Relaxed crystal structures

Bi8Se9 (R-3m), relaxed in r2SCAN+rVV10:
{"group": "R-3m", "cell": {"a": 4.19, "c": 99.807}, "sites": [["Se", "3a", 0, 0, 0], ["Bi", "6c", 0, 0, 0.3525], ["Se", "6c", 0, 0, 0.7011], ["Se", "6c", 0, 0, 0.0621], ["Bi", "6c", 0, 0, 0.4106], ["Se", "6c", 0, 0, 0.7633], ["Bi", "6c", 0, 0, 0.1154], ["Se", "6c", 0, 0, 0.4643], ["Bi", "6c", 0, 0, 0.8245]]}
